Relaxed structures from a DFT study of the aqueous equilibrium [Ca(H2O)8]²⁺ + SO4²⁻ ⇌ [Ca(SO4)(H2O)5] + 3 H2O; ligand, in any protonation state: sulfate

They can include metastable forms and fragments. Learned potentials proposed many of the starting structures.

A dissolved species (1 Ca, 14 H, 11 O and 1 S atoms, singlet), relaxed in B3LYP-D4 in a continuum of water:
27
pbc="F F F"
Ca -0.183 0.387 -0.251
O 1.707 -0.992 0.429
S 1.57 -2.204 1.301
O 0.708 -1.823 2.47
O 0.879 -3.262 0.513
O 2.889 -2.656 1.761
O -0.829 2.748 -0.14
O -2.482 0.465 -1.146
O -0.277 -1.772 -1.502
O 0.192 0.911 2.194
O -1.616 -1.051 1.21
O 0.168 0.996 -2.597
O 1.998 1.654 -0.16
H 2.521 0.878 0.112
H -2.094 -1.761 0.756
H 0.661 1.796 -2.838
H 0.928 1.519 2.358
H -1.765 2.992 -0.084
H -1.146 -2.106 -1.771
H -3.239 0.393 -0.545
H -0.965 -1.507 1.793
H 0.476 0.314 -3.213
H 0.502 0.036 2.519
H 2.422 1.978 -0.969
H 0.08 -2.441 -0.869
H -0.371 3.36 0.457
H -2.736 1.144 -1.79

A dissolved species (1 Ca, 12 H, 10 O and 1 S atoms, singlet), relaxed in B3LYP-D4 in a continuum of water:
24
pbc="F F F"
Ca -0.472 0.257 -0.029
O 0.21 -2.014 -0.255
S 1.552 -2.48 0.229
O 2.569 -1.492 -0.264
O 1.536 -2.462 1.718
O 1.846 -3.823 -0.286
O -2.2 1.462 1.16
O -0.556 2.448 -1.024
O -2.314 -0.578 -1.297
O 1.008 0.093 -2.027
O 1.735 0.882 0.862
O -0.529 -0.724 2.215
H 0.209 -1.384 2.22
H 2.157 1.667 0.481
H -2.789 2.111 0.746
H -2.249 -1.295 -1.947
H 0.025 2.759 -1.735
H 1.46 0.887 -2.352
H -2.723 1.056 1.869
H 2.276 0.118 0.545
H -3.123 -0.092 -1.522
H -0.385 -0.166 2.994
H 1.718 -0.474 -1.654
H -0.96 3.244 -0.647

A dissolved species (1 Ca, 10 H, 9 O and 1 S atoms, singlet), relaxed in B3LYP-D4 in a continuum of water:
21
pbc="F F F"
Ca -0.103 0.187 -0.048
O -0.854 -1.946 0.834
S 0.321 -2.756 0.358
O 0.937 -1.923 -0.731
O 1.294 -2.89 1.474
O -0.101 -4.069 -0.142
O -2.164 0.739 1.072
O -1.46 0.25 -2.019
O 1.684 0.915 -1.481
O 0.044 2.556 0.36
O 1.36 -0.126 1.874
H 1.534 -1.096 1.933
H 0.834 3.102 0.22
H -2.812 0.043 1.266
H -1.145 -0.011 -2.898
H 1.794 1.788 -1.887
H -2.687 1.539 0.908
H -0.476 3.021 1.033
H -2.413 0.072 -2.023
H 2.226 0.303 1.937
H 2.186 0.302 -2.04

A dissolved species (1 Ca, 14 H, 11 O and 1 S atoms, singlet), relaxed in B3LYP-D4 in a continuum of water:
27
pbc="F F F"
Ca 0.214 0.086 -0.399
O -0.777 1.19 1.517
S -0.981 0.526 2.844
O -1.595 -0.82 2.586
O 0.353 0.338 3.478
O -1.865 1.336 3.694
O 2.011 0.511 1.288
O 0.307 -2.012 0.985
O -2.133 -0.899 -0.161
O 2.118 -1.242 -1.249
O -1.283 1.99 -1.076
O 1.621 1.741 -1.511
O -0.451 -0.617 -2.651
H 1.559 0.447 2.165
H 2.733 -0.134 1.321
H -0.356 -1.824 1.689
H -0.009 -2.819 0.552
H -2.208 -0.885 0.82
H -2.844 -0.322 -0.476
H 2.242 -2.142 -0.912
H 2.341 -1.292 -2.191
H -1.713 2.137 -0.216
H -2.009 1.831 -1.698
H 1.294 2.259 -2.262
H 2.551 1.555 -1.713
H -1.296 -0.334 -3.035
H 0.178 -0.605 -3.389

A dissolved species (1 Ca, 10 H, 9 O and 1 S atoms, singlet), relaxed in B3LYP-D4 in a continuum of water:
21
pbc="F F F"
Ca 0.094 -0.004 0.203
O 0.926 0.464 -2.035
S -0.406 0.811 -2.641
O -0.298 1.95 -3.559
O -1.284 1.134 -1.464
O -0.946 -0.391 -3.331
O -0.641 -1.966 -1.042
O 0.752 2.063 1.22
O -2.001 0.327 1.337
O 0.233 -1.424 2.144
O 2.431 -0.545 0.369
H -0.864 -1.648 -1.949
H -1.39 -2.512 -0.761
H 1.636 2.447 1.107
H 0.153 2.82 1.31
H -2.141 0.314 2.297
H -2.677 0.926 0.984
H 0.943 -2.067 2.296
H -0.535 -1.769 2.624
H 2.939 -0.679 1.184
H 3.075 -0.249 -0.293

A dissolved species (1 Ca, 10 H, 9 O and 1 S atoms, singlet), relaxed in B3LYP-D4 in a continuum of water:
21
pbc="F F F"
Ca 0.147 -0.164 0.536
O 0.338 -0.787 -1.677
S -0.195 -0.102 -2.908
O 0.162 -0.875 -4.105
O 0.399 1.266 -2.964
O -1.677 0.004 -2.769
O 0.779 1.942 -0.392
O 2.371 -0.899 0.908
O -0.055 0.973 2.607
O -0.535 -2.185 1.574
O -2.129 0.122 -0.125
H 0.67 1.855 -1.378
H 0.39 2.795 -0.15
H 3.039 -1.052 0.221
H 2.824 -1.041 1.753
H 0.092 1.918 2.77
H -0.402 0.613 3.438
H 0.034 -2.878 1.943
H -1.445 -2.498 1.695
H -2.123 0.123 -1.121
H -2.684 0.869 0.143

A dissolved species with 12 outer waters (1 Ca, 38 H, 23 O and 1 S atoms, singlet), relaxed in B3LYP-D4 in a continuum of water:
63
pbc="F F F"
Ca 0.237 -0.104 -0.092
O 1.518 -2.004 0.777
S 1.134 -3.366 1.232
O 0.289 -3.249 2.46
O 0.339 -4.036 0.16
O 2.347 -4.158 1.534
O 0.032 2.442 -0.131
O -2.118 0.433 -0.763
O -0.073 -2.007 -1.659
O 0.645 0.578 2.188
O -1.454 -1.355 1.389
O 0.71 0.585 -2.469
O 2.619 0.612 -0.335
H 3.376 0.077 0.029
H -1.985 -2.027 0.901
H 0.419 1.474 -2.764
H 0.759 1.48 2.555
H -0.631 2.769 0.523
H -1.008 -2.063 -1.956
H -2.649 0.69 0.018
H -0.919 -1.908 2
H 0.342 -0.041 -3.11
H 0.797 -0.047 2.934
H 2.762 0.662 -1.293
H 0.077 -2.82 -1.128
H 0.885 2.838 0.157
H -2.363 1.055 -1.488
O 0.897 3.24 3.024
H -0.002 3.391 2.664
H 1.503 3.384 2.27
O -2.95 -0.369 -4.503
H -2.829 0.497 -4.046
H -2.18 -0.456 -5.085
O 4.655 -3.44 0.308
H 3.801 -3.726 0.721
H 4.568 -3.665 -0.631
O -1.687 3.2 1.864
H -2.214 2.369 1.961
H -2.33 3.91 1.718
O 4.667 -0.749 0.735
H 4.685 -1.723 0.544
H 5.532 -0.416 0.453
O 1.08 -1.288 4.174
H 0.804 -2.061 3.621
H 0.432 -1.25 4.894
O -2.81 -1.851 -2.151
H -2.897 -1.467 -3.054
H -2.699 -1.058 -1.576
O -2.474 -3.602 0.076
H -2.631 -3.213 -0.807
H -1.529 -3.867 0.073
O -2.997 0.803 1.89
H -3.851 0.607 2.302
H -2.472 -0.036 1.914
O -2.717 1.942 -2.988
H -3.474 2.547 -2.981
H -1.908 2.513 -2.999
O 2.576 3.134 0.732
H 3.099 3.762 0.212
H 2.759 2.239 0.351
O -0.327 3.139 -2.691
H 0.044 3.996 -2.948
H -0.211 3.053 -1.707

A dissolved species with 12 outer waters (1 Ca, 34 H, 21 O and 1 S atoms, singlet), relaxed in B3LYP-D4 in a continuum of water:
57
pbc="F F F"
Ca 0.157 0.206 0.812
O -0.078 -2.052 1.748
S 0.99 -2.725 0.931
O 1.249 -1.777 -0.202
O 2.217 -2.87 1.743
O 0.522 -4.03 0.437
O -2.091 0.402 1.748
O -1.271 0.486 -1.127
O 1.612 1.154 -0.931
O 0.252 2.321 1.898
O 2.065 0.014 2.354
H 2.338 -0.918 2.44
H 1.017 2.923 1.752
H -2.345 1.35 1.782
H -0.848 0.251 -1.985
H 1.484 2.123 -1.074
H -2.739 -0.008 1.132
H -0.563 2.864 1.875
H -2.143 0.027 -1.058
H 2.82 0.463 1.904
H 1.376 0.743 -1.792
O -2.382 -3.411 2.285
H -2.91 -2.834 2.857
H -1.542 -2.915 2.131
O -1.152 -4.14 -1.731
H -0.554 -4.163 -0.944
H -1.218 -5.06 -2.027
O 2.493 3.767 1.174
H 2.074 3.962 0.304
H 2.725 4.627 1.556
O -3.574 -0.698 -0.356
H -3.566 -1.697 -0.375
H -4.464 -0.425 -0.623
O 3.854 1.309 0.696
H 3.631 2.225 0.965
H 3.214 1.146 -0.033
O 0.44 -0.019 -3.185
H 0.625 -0.996 -3.2
H 0.438 0.281 -4.105
O -2.337 3.194 1.543
H -2.91 3.904 1.865
H -2.222 3.338 0.572
O -1.59 3.205 -1.086
H -2.163 3.506 -1.808
H -1.532 2.219 -1.178
O -3.417 -3.365 -0.277
H -3.081 -3.446 0.649
H -2.662 -3.656 -0.84
O 1.014 -2.616 -2.798
H 1.223 -2.369 -1.866
H 0.213 -3.17 -2.692
O 1.076 3.841 -1.187
H 1.303 4.286 -2.017
H 0.092 3.731 -1.191
O 4.61 -1.687 0.719
H 4.451 -0.73 0.776
H 3.779 -2.095 1.04
